Relaxed structures: Cmcm HfSi2(010) on Im-3m V(100)

5 cells of HfSi2(010) on 8 of V(100), with [201] along [01-1]; the film is strained by +3.6% and +3.2% in the plane and −2.3% along its normal. The learned potential PET-MAD placed the film on the substrate, for up to three pairs of terminations. DFT then relaxed up to 6 Å on each side of the interface, with the rest of the substrate held and the rest of the film rigid, and the same atoms of each slab alone.

The interface (20 Hf, 40 Si and 64 V atoms), relaxed in r2SCAN+rVV10:
124
Lattice="5.9578 5.9578 0 -5.9578 5.9578 0 0 0 38.4" pbc="T T F"
V -1.492 4.461 7.29
V 1.486 4.461 7.29
V -4.471 7.44 7.29
V -1.492 7.44 7.29
V 1.486 7.44 7.29
V 4.465 7.44 7.29
V -1.492 10.419 7.29
V 1.486 10.419 7.29
V -0.001 2.973 8.626
V -2.98 5.952 8.626
V -0.001 5.952 8.626
V 2.978 5.952 8.626
V -2.98 8.931 8.626
V -0.001 8.931 8.626
V 2.978 8.931 8.626
V -0.001 11.91 8.626
V -1.49 4.466 10.124
V 1.489 4.466 10.124
V -4.469 7.445 10.124
V -1.49 7.445 10.124
V 1.489 7.445 10.124
V 4.467 7.445 10.124
V -1.49 10.423 10.124
V 1.489 10.423 10.124
V 0 2.977 11.65
V -2.979 5.956 11.65
V 0 5.956 11.65
V 2.979 5.956 11.65
V -2.979 8.935 11.65
V 0 8.935 11.65
V 2.979 8.935 11.65
V 0 11.914 11.65
V -1.488 1.489 13.099
V 1.486 1.492 13.125
V -4.467 4.468 13.107
V -1.488 4.473 13.122
V 1.49 4.468 13.091
V -1.488 7.447 13.098
V 1.495 7.445 13.126
V -1.488 10.421 13.123
V -0.04 3.026 14.585
V -2.953 5.93 14.594
V 3.024 5.913 14.586
V -5.923 5.982 14.598
V 0.047 6.004 14.581
V -3.02 8.893 14.581
V 2.949 8.915 14.598
V -0.021 8.967 14.594
V 1.446 1.47 15.994
V -1.503 4.521 15.99
V 1.542 7.473 15.995
V -1.468 10.377 15.991
V 1.494 4.471 16.141
V -1.484 1.493 16.225
V -4.464 4.471 16.21
V -1.485 7.45 16.222
V -0.363 3.313 17.595
V 3.354 5.631 17.595
V 0.333 6.322 17.595
V -3.3 8.579 17.595
V -2.611 5.592 17.711
V -5.581 6.323 17.716
V 2.613 8.579 17.717
V -0.359 9.31 17.712
Si -1.483 1.494 19.04
Si -1.484 7.451 19.028
Si 1.025 2.774 19.465
Si -2.348 3.837 19.456
Si 3.193 3.999 19.475
Si -0.202 4.946 19.476
Si 1.967 6.171 19.464
Si -3.822 6.587 19.457
Si 0.854 8.316 19.457
Si -0.618 11.066 19.456
Hf 0.291 0.906 21.404
Hf -2.067 5.681 21.417
Hf 2.7 8.04 21.404
Hf -0.899 9.222 21.417
Hf 1.495 4.473 21.623
Si -0.884 3.269 22.117
Si -4.462 4.473 22.063
Si 3.875 5.677 22.117
Si 0.3 6.858 22.128
Si -3.267 8.046 22.128
Si -2.682 3.876 23.639
Si -0.284 11.028 23.639
Si 0.894 2.668 23.706
Si 2.098 6.278 23.706
Si -1.483 7.452 23.68
Hf -1.483 1.494 24.371
Hf 3.283 3.878 24.371
Hf -0.292 5.069 24.371
Hf -3.866 6.261 24.371
Hf 0.9 8.644 24.371
Si 0.306 0.897 26.434
Si -0.886 3.281 26.447
Si -4.461 4.473 26.447
Si 1.498 4.472 26.434
Si -2.077 5.664 26.434
Si 3.88 5.665 26.447
Si 0.306 6.856 26.447
Si -3.269 8.048 26.447
Si 2.689 8.047 26.434
Si -0.885 9.238 26.434
Hf 0.898 2.682 28.489
Hf -2.676 3.873 28.489
Hf 2.09 6.257 28.489
Hf -1.485 7.448 28.489
Hf -0.293 11.023 28.489
Si -1.484 1.49 29.241
Si 3.282 3.873 29.241
Si -0.292 5.065 29.241
Si -3.867 6.256 29.241
Si 0.899 8.639 29.241
Si 0.301 0.896 31.027
Si 1.493 4.471 31.027
Si -2.082 5.663 31.027
Si 2.684 8.046 31.027
Si -0.891 9.237 31.027
Hf -0.89 3.28 31.184
Hf -4.465 4.472 31.184
Hf 3.876 5.663 31.184
Hf 0.301 6.855 31.184
Hf -3.273 8.046 31.184

The strained slab of Cmcm HfSi2(010) alone (20 Hf and 40 Si atoms), relaxed in r2SCAN+rVV10:
60
Lattice="5.9578 5.9578 0 -5.9578 5.9578 0 0 0 25.6" pbc="T T F"
Si -1.476 1.499 6.855
Si 0.91 2.691 6.872
Si -2.664 3.883 6.872
Si 3.29 3.882 6.855
Si -0.284 5.074 6.855
Si -3.859 6.265 6.855
Si 2.102 6.266 6.872
Si -1.473 7.457 6.872
Si 0.907 8.649 6.855
Si -0.281 11.032 6.872
Hf 0.313 0.903 9
Hf 1.505 4.478 9
Hf -2.07 5.67 9
Hf 2.696 8.053 9
Hf -0.878 9.244 9
Si -0.879 3.286 9.589
Si -4.453 4.478 9.589
Si 3.888 5.67 9.589
Si 0.313 6.861 9.589
Si -3.262 8.053 9.589
Si 0.909 2.691 11.168
Si -2.666 3.882 11.168
Si 2.1 6.265 11.168
Si -1.474 7.457 11.168
Si -0.283 11.032 11.168
Hf -1.474 1.499 11.877
Hf 3.292 3.882 11.877
Hf -0.283 5.074 11.877
Hf -3.857 6.265 11.877
Hf 0.909 8.649 11.877
Si 0.315 0.902 13.941
Si 1.507 4.477 13.941
Si -2.068 5.668 13.941
Si 2.698 8.051 13.941
Si -0.876 9.243 13.941
Si -0.877 3.286 13.954
Si -4.452 4.478 13.954
Si 3.889 5.669 13.954
Si 0.315 6.861 13.954
Si -3.26 8.052 13.954
Hf 0.908 2.687 15.995
Hf -2.667 3.878 15.995
Hf 2.099 6.261 15.995
Hf -1.476 7.453 15.995
Hf -0.284 11.028 15.995
Si -1.475 1.495 16.748
Si 3.292 3.878 16.748
Si -0.283 5.069 16.748
Si -3.858 6.261 16.748
Si 0.908 8.644 16.748
Si 0.31 0.901 18.534
Si 1.502 4.476 18.534
Si -2.073 5.667 18.534
Si 2.693 8.05 18.534
Si -0.881 9.242 18.534
Hf -0.881 3.285 18.691
Hf -4.456 4.476 18.691
Hf 3.885 5.668 18.691
Hf 0.31 6.86 18.691
Hf -3.264 8.051 18.691

The interface (20 Hf, 40 Si and 64 V atoms), relaxed in r2SCAN+rVV10:
124
Lattice="5.9578 5.9578 0 -5.9578 5.9578 0 0 0 38.4" pbc="T T F"
V -1.492 4.461 6.85
V 1.486 4.461 6.85
V -4.471 7.44 6.85
V -1.492 7.44 6.85
V 1.486 7.44 6.85
V 4.465 7.44 6.85
V -1.492 10.419 6.85
V 1.486 10.419 6.85
V -0.001 2.973 8.186
V -2.98 5.952 8.186
V -0.001 5.952 8.186
V 2.978 5.952 8.186
V -2.98 8.931 8.186
V -0.001 8.931 8.186
V 2.978 8.931 8.186
V -0.001 11.91 8.186
V -1.49 4.466 9.684
V 1.489 4.466 9.684
V -4.469 7.445 9.684
V -1.49 7.445 9.684
V 1.489 7.445 9.684
V 4.467 7.445 9.684
V -1.49 10.423 9.684
V 1.489 10.423 9.684
V 0 2.977 11.21
V -2.979 5.956 11.21
V 0 5.956 11.21
V 2.979 5.956 11.21
V -2.979 8.935 11.21
V 0 8.935 11.21
V 2.979 8.935 11.21
V 0 11.914 11.21
V -1.487 7.447 12.641
V -1.488 1.49 12.659
V 1.493 1.507 12.681
V -4.466 4.469 12.654
V -1.505 4.471 12.682
V 1.491 4.469 12.653
V 1.489 7.431 12.681
V -1.47 10.425 12.681
V -0.032 3.025 14.18
V 2.943 2.952 14.159
V -2.943 5.918 14.162
V 3.019 5.921 14.179
V -5.91 5.998 14.181
V 0.041 5.992 14.162
V 2.94 8.904 14.181
V -0.028 8.981 14.161
V -1.446 4.432 15.585
V 4.433 4.518 15.581
V -4.5 7.409 15.582
V 1.537 7.497 15.582
V -4.462 4.474 15.709
V 1.496 4.479 15.698
V -1.486 7.456 15.718
V -1.482 1.496 15.781
V -0.188 3.244 17.183
V -2.493 5.651 17.175
V 3.194 5.71 17.183
V -5.698 6.174 17.183
V 0.327 6.448 17.172
V -3.3 8.478 17.173
V 2.74 8.736 17.182
V -0.475 9.272 17.175
Si -1.479 1.501 18.499
Si 3.366 3.923 18.931
Si -0.371 5.037 18.927
Si -3.907 6.357 18.924
Si 0.944 8.566 18.919
Hf 0.886 2.665 19.742
Hf -2.644 3.872 19.733
Hf 2.109 6.298 19.738
Hf -1.481 7.46 19.682
Hf -0.32 11.049 19.736
Si 0.299 0.89 21.794
Si -0.872 3.284 21.79
Si -4.46 4.482 21.773
Si 1.498 4.483 21.779
Si -2.064 5.675 21.777
Si 3.867 5.681 21.79
Si 0.306 6.879 21.772
Si -3.267 8.043 21.772
Si 2.697 8.073 21.793
Si -0.898 9.246 21.777
Hf -1.481 1.503 23.875
Hf 3.285 3.886 23.875
Hf -0.289 5.078 23.875
Hf -3.864 6.269 23.875
Hf 0.902 8.652 23.875
Si 0.903 2.695 24.592
Si -2.672 3.886 24.592
Si 2.094 6.269 24.592
Si -1.48 7.461 24.592
Si -0.289 11.035 24.592
Si -0.884 3.292 26.118
Si -4.458 4.483 26.118
Si 3.883 5.675 26.118
Si 0.308 6.866 26.118
Si -3.267 8.058 26.118
Hf 0.307 0.908 26.835
Hf 1.499 4.483 26.835
Hf -2.076 5.675 26.835
Hf 2.69 8.058 26.835
Hf -0.884 9.249 26.835
Si -1.478 1.507 28.924
Si 0.901 2.699 28.929
Si -2.673 3.891 28.929
Si 3.288 3.89 28.924
Si -0.287 5.081 28.924
Si -3.862 6.273 28.924
Si 2.093 6.274 28.929
Si -1.482 7.466 28.929
Si 0.905 8.656 28.924
Si -0.29 11.04 28.929
Hf -0.887 3.29 30.97
Hf -4.461 4.481 30.97
Hf 3.88 5.673 30.97
Hf 0.305 6.864 30.97
Hf -3.27 8.056 30.97
Si 0.306 0.907 31.592
Si 1.498 4.482 31.592
Si -2.077 5.673 31.592
Si 2.689 8.057 31.592
Si -0.885 9.248 31.592

The strained slab of Cmcm HfSi2(010) alone (20 Hf and 40 Si atoms), relaxed in r2SCAN+rVV10:
60
Lattice="5.9578 5.9578 0 -5.9578 5.9578 0 0 0 25.6" pbc="T T F"
Si -1.477 1.504 6.707
Si 3.289 3.887 6.705
Si -0.286 5.079 6.706
Si -3.861 6.27 6.705
Si 0.905 8.653 6.706
Hf 0.906 2.696 7.196
Hf -2.669 3.887 7.196
Hf 2.097 6.27 7.196
Hf -1.478 7.462 7.196
Hf -0.286 11.036 7.196
Si 0.31 0.908 9.249
Si -0.882 3.292 9.237
Si -4.456 4.483 9.237
Si 1.501 4.483 9.249
Si -2.073 5.674 9.249
Si 3.885 5.675 9.237
Si 0.31 6.866 9.237
Si -3.265 8.058 9.237
Si 2.693 8.058 9.249
Si -0.882 9.249 9.249
Hf -1.478 1.504 11.319
Hf 3.289 3.887 11.319
Hf -0.286 5.079 11.319
Hf -3.861 6.27 11.319
Hf 0.905 8.654 11.319
Si 0.906 2.696 12.037
Si -2.668 3.887 12.037
Si 2.098 6.27 12.037
Si -1.477 7.462 12.037
Si -0.285 11.037 12.037
Si -0.88 3.293 13.563
Si -4.455 4.484 13.563
Si 3.886 5.676 13.563
Si 0.311 6.867 13.563
Si -3.263 8.059 13.563
Hf 0.311 0.91 14.28
Hf 1.502 4.484 14.28
Hf -2.072 5.676 14.28
Hf 2.694 8.059 14.28
Hf -0.881 9.25 14.28
Si -1.475 1.508 16.369
Si 0.905 2.701 16.374
Si -2.67 3.892 16.374
Si 3.291 3.891 16.369
Si -0.284 5.083 16.369
Si -3.858 6.274 16.369
Si 2.096 6.275 16.374
Si -1.479 7.467 16.374
Si 0.908 8.657 16.369
Si -0.287 11.041 16.374
Hf -0.883 3.291 18.415
Hf -4.458 4.483 18.415
Hf 3.883 5.674 18.415
Hf 0.308 6.866 18.415
Hf -3.266 8.057 18.415
Si 0.31 0.908 19.037
Si 1.501 4.483 19.037
Si -2.074 5.675 19.037
Si 2.693 8.058 19.037
Si -0.882 9.249 19.037

The interface (20 Hf, 40 Si and 64 V atoms), relaxed in r2SCAN+rVV10:
124
Lattice="5.9578 5.9578 0 -5.9578 5.9578 0 0 0 38.4" pbc="T T F"
V -1.492 4.461 7.118
V 1.486 4.461 7.118
V -4.471 7.44 7.118
V -1.492 7.44 7.118
V 1.486 7.44 7.118
V 4.465 7.44 7.118
V -1.492 10.419 7.118
V 1.486 10.419 7.118
V -0.001 2.973 8.454
V -2.98 5.952 8.454
V -0.001 5.952 8.454
V 2.978 5.952 8.454
V -2.98 8.931 8.454
V -0.001 8.931 8.454
V 2.978 8.931 8.454
V -0.001 11.91 8.454
V -1.49 4.466 9.953
V 1.489 4.466 9.953
V -4.469 7.445 9.953
V -1.49 7.445 9.953
V 1.489 7.445 9.953
V 4.467 7.445 9.953
V -1.49 10.423 9.953
V 1.489 10.423 9.953
V 0 2.977 11.478
V -2.979 5.956 11.478
V 0 5.956 11.478
V 2.979 5.956 11.478
V -2.979 8.935 11.478
V 0 8.935 11.478
V 2.979 8.935 11.478
V 0 11.914 11.478
V -1.49 1.49 12.938
V 1.481 1.524 12.922
V -4.469 4.469 12.875
V -1.46 4.476 12.919
V 4.438 4.463 12.919
V -1.489 7.448 12.931
V 1.498 7.416 12.922
V 1.49 4.47 12.981
V -2.942 2.99 14.358
V -2.992 6.009 14.358
V 5.918 5.955 14.358
V 0.01 8.894 14.359
V 0.022 3.007 14.485
V 2.956 3.013 14.487
V 0.022 5.932 14.485
V 2.956 5.939 14.486
V -4.47 4.474 15.752
V 1.29 1.538 15.923
V -1.444 4.668 15.921
V 1.684 7.413 15.925
V -1.539 10.239 15.923
V -1.492 1.497 15.985
V -1.49 7.455 15.966
V 1.488 4.476 16.173
V -2.756 3.343 17.123
V -0.227 11.569 17.122
V -3.317 6.181 17.15
V 0.334 8.73 17.155
V -0.228 3.126 17.538
V 3.203 5.83 17.539
V 0.143 6.182 17.494
V -3.129 8.73 17.496
Si -4.47 4.479 18.542
Hf 0.372 0.963 19.358
Hf 1.486 4.48 19.439
Hf -1.997 5.577 19.367
Hf 2.601 7.998 19.36
Hf -0.989 9.345 19.367
Si 0.267 6.92 19.922
Si -3.253 8 19.925
Si -0.91 3.237 19.989
Si 3.882 5.725 19.991
Si -2.802 3.878 21.361
Si -0.183 11.042 21.361
Si 0.933 2.683 21.53
Si 2.037 6.279 21.53
Si -1.492 7.46 21.485
Hf -1.493 1.502 22.227
Hf 3.31 3.903 22.241
Hf -0.338 5.06 22.241
Hf -3.855 6.282 22.259
Hf 0.869 8.638 22.259
Si 0.295 0.906 24.303
Si -0.897 3.29 24.316
Si -4.472 4.482 24.316
Si 1.487 4.481 24.303
Si -2.088 5.673 24.303
Si 3.869 5.674 24.316
Si 0.294 6.865 24.316
Si -3.28 8.057 24.316
Si 2.678 8.056 24.303
Si -0.897 9.247 24.303
Hf 0.888 2.694 26.381
Hf -2.687 3.885 26.381
Hf 2.079 6.268 26.381
Hf -1.495 7.46 26.381
Hf -0.304 11.035 26.381
Si -1.495 1.502 27.098
Si 3.272 3.885 27.098
Si -0.303 5.077 27.098
Si -3.878 6.268 27.098
Si 0.888 8.652 27.098
Si 0.291 0.906 28.66
Si 1.483 4.481 28.66
Si -2.092 5.672 28.66
Si 2.675 8.055 28.66
Si -0.9 9.247 28.66
Hf -0.901 3.289 29.25
Hf -4.476 4.48 29.25
Hf 3.865 5.672 29.25
Hf 0.29 6.863 29.25
Hf -3.284 8.055 29.25
Si 0.884 2.697 31.35
Si -2.69 3.888 31.35
Si 2.076 6.271 31.35
Si -1.499 7.463 31.35
Si -0.307 11.038 31.35
Si -1.486 1.501 31.355
Si 3.28 3.884 31.355
Si -0.294 5.075 31.355
Si -3.869 6.267 31.355
Si 0.897 8.65 31.355

The strained slab of Cmcm HfSi2(010) alone (20 Hf and 40 Si atoms), relaxed in r2SCAN+rVV10:
60
Lattice="5.9578 5.9578 0 -5.9578 5.9578 0 0 0 25.6" pbc="T T F"
Hf 0.293 0.915 6.85
Hf 1.484 4.49 6.849
Hf -2.088 5.68 6.849
Hf 2.677 8.064 6.848
Hf -0.897 9.255 6.85
Si -0.898 3.297 6.963
Si -4.472 4.489 6.968
Si 3.868 5.681 6.966
Si 0.294 6.872 6.962
Si -3.281 8.064 6.979
Si 0.888 2.702 8.815
Si -2.685 3.894 8.813
Si 2.081 6.277 8.813
Si -1.492 7.468 8.815
Si -0.302 11.043 8.814
Hf -1.494 1.511 9.587
Hf 3.272 3.893 9.587
Hf -0.302 5.085 9.587
Hf -3.876 6.277 9.587
Hf 0.89 8.66 9.587
Si 0.294 0.915 11.643
Si 1.486 4.489 11.643
Si -2.089 5.681 11.643
Si 2.677 8.064 11.643
Si -0.897 9.255 11.643
Si -0.898 3.299 11.656
Si -4.472 4.49 11.656
Si 3.869 5.682 11.656
Si 0.294 6.873 11.656
Si -3.281 8.065 11.656
Hf 0.887 2.702 13.721
Hf -2.688 3.894 13.721
Hf 2.079 6.277 13.721
Hf -1.496 7.468 13.721
Hf -0.304 11.043 13.721
Si -1.495 1.51 14.438
Si 3.271 3.894 14.438
Si -0.304 5.085 14.438
Si -3.878 6.277 14.438
Si 0.888 8.66 14.438
Si 0.291 0.914 16
Si 1.482 4.489 16
Si -2.092 5.681 16
Si 2.674 8.064 16
Si -0.901 9.255 16
Hf -0.902 3.297 16.59
Hf -4.476 4.488 16.59
Hf 3.864 5.68 16.59
Hf 0.29 6.872 16.59
Hf -3.285 8.063 16.59
Si -1.486 1.509 18.695
Si 0.884 2.705 18.689
Si -2.691 3.897 18.689
Si 3.28 3.892 18.695
Si -0.295 5.084 18.695
Si -3.87 6.275 18.695
Si 2.075 6.28 18.689
Si -1.499 7.471 18.689
Si 0.897 8.658 18.695
Si -0.308 11.046 18.689
